Relaxed structures: Pm-3m YPd3(100) on Fm-3m MgO(100)

1 cell of YPd3(100) on 2 of MgO(100), with [001] along [001]; the film is strained by +2.5% and +2.5% in the plane and −2.6% along its normal. The learned potential PET-MAD placed the film on the substrate, for up to three pairs of terminations. DFT then relaxed up to 6 Å on each side of the interface, with the rest of the substrate held and the rest of the film rigid, and the same atoms of each slab alone.

The interface (18 Mg, 18 O, 9 Pd and 3 Y atoms), relaxed in r2SCAN+rVV10:
48
Lattice="2.9591 2.9591 0 -2.9591 2.9591 0 0 0 43.2" pbc="T T F"
O 1.477 1.479 7.108
Mg -0.003 2.959 7.124
Mg 2.956 2.959 7.124
O 1.477 4.438 7.108
Mg 1.477 1.479 9.213
O -0.003 2.958 9.231
O 2.956 2.959 9.231
Mg 1.477 4.439 9.213
O 1.478 1.479 11.325
Mg -0.002 2.959 11.307
Mg 2.957 2.959 11.307
O 1.478 4.438 11.325
O 0 0 13.407
Mg -1.48 1.48 13.407
Mg 1.48 1.48 13.407
O 0 2.959 13.407
Mg 0 0 15.499
O -1.48 1.48 15.499
O 1.48 1.48 15.499
Mg 0 2.959 15.499
O 0 0 17.592
Mg -1.48 1.48 17.592
Mg 1.48 1.48 17.592
O 0 2.959 17.592
Mg 0 0 19.692
O -1.479 1.48 19.69
O 1.48 1.48 19.691
Mg 0 2.959 19.691
O 0 0 21.798
Mg -1.479 1.48 21.787
Mg 1.48 1.48 21.787
O 0 2.959 21.797
Mg 0 0 23.941
O -1.479 1.48 23.876
O 1.48 1.48 23.876
Mg 0 2.959 23.921
Pd -1.481 1.483 26.234
Pd 1.479 1.482 26.234
Y 0 2.962 28.148
Pd 0 0.003 28.181
Pd -1.48 1.482 30.139
Pd 1.48 1.483 30.139
Pd 0.001 0.003 32.096
Y -0.002 2.961 32.086
Pd -1.476 1.483 34.108
Pd 1.481 1.484 34.107
Pd 0.002 0.003 35.888
Y 0.004 2.965 36.122

The strained slab of Pm-3m YPd3(100) alone (9 Pd and 3 Y atoms), relaxed in r2SCAN+rVV10:
12
Lattice="2.9591 2.9591 0 -2.9591 2.9591 0 0 0 23.04" pbc="T T F"
Pd -1.479 1.485 6.585
Pd 1.482 1.487 6.585
Pd 0.001 0.006 8.501
Y 0.001 2.964 8.457
Pd -1.479 1.484 10.475
Pd 1.481 1.486 10.475
Pd 0.004 0.004 12.43
Y 0 2.962 12.42
Pd -1.474 1.484 14.441
Pd 1.483 1.485 14.44
Pd 0.004 0.004 16.221
Y 0.006 2.966 16.455

The interface (18 Mg, 18 O, 9 Pd and 3 Y atoms), relaxed in r2SCAN+rVV10:
48
Lattice="2.9591 2.9591 0 -2.9591 2.9591 0 0 0 43.2" pbc="T T F"
O 1.477 1.479 7.031
Mg -0.003 2.959 7.047
Mg 2.956 2.959 7.047
O 1.477 4.438 7.031
Mg 1.477 1.479 9.135
Mg 1.477 4.439 9.135
O -0.003 2.958 9.154
O 2.956 2.959 9.154
O 1.478 1.479 11.247
Mg -0.002 2.959 11.23
Mg 2.957 2.959 11.23
O 1.478 4.438 11.247
O 0 0 13.33
Mg -1.48 1.48 13.33
Mg 1.48 1.48 13.33
O 0 2.959 13.33
Mg 0 0 15.422
O -1.48 1.48 15.422
O 1.48 1.48 15.422
Mg 0 2.959 15.422
O 0 0 17.514
Mg -1.48 1.48 17.514
Mg 1.48 1.48 17.514
O 0 2.959 17.514
Mg 0 0 19.616
O -1.479 1.479 19.612
O 1.48 1.479 19.619
Mg 0 2.959 19.616
Mg -1.479 1.479 21.709
O -2.959 2.959 21.722
O 0 2.959 21.722
Mg -1.479 4.438 21.719
O -1.479 1.479 23.726
Mg -2.958 2.958 23.848
Mg 0.001 2.958 23.848
O -1.479 4.438 23.971
Y -1.478 4.437 26.411
Pd 1.48 4.436 26.38
Pd 0.001 2.957 28.293
Pd 0.001 5.916 28.293
Y -1.478 4.436 30.305
Pd 1.481 4.436 30.298
Pd 0.001 2.957 32.245
Pd 0.001 5.915 32.245
Pd -1.478 1.478 34.218
Y -1.476 4.437 34.263
Pd -2.958 2.958 36.135
Pd 0.003 2.959 36.135

The strained slab of Pm-3m YPd3(100) alone (9 Pd and 3 Y atoms), relaxed in r2SCAN+rVV10:
12
Lattice="2.9591 2.9591 0 -2.9591 2.9591 0 0 0 23.04" pbc="T T F"
Y -1.479 4.435 6.674
Pd 1.48 4.434 6.837
Pd 0 2.954 8.619
Pd 0 5.914 8.619
Y -1.479 4.434 10.621
Pd 1.48 4.434 10.615
Pd 0 2.955 12.563
Pd 0 5.913 12.563
Pd 1.48 4.435 14.536
Y -1.477 4.435 14.581
Pd 0.002 2.957 16.453
Pd 0 5.915 16.453
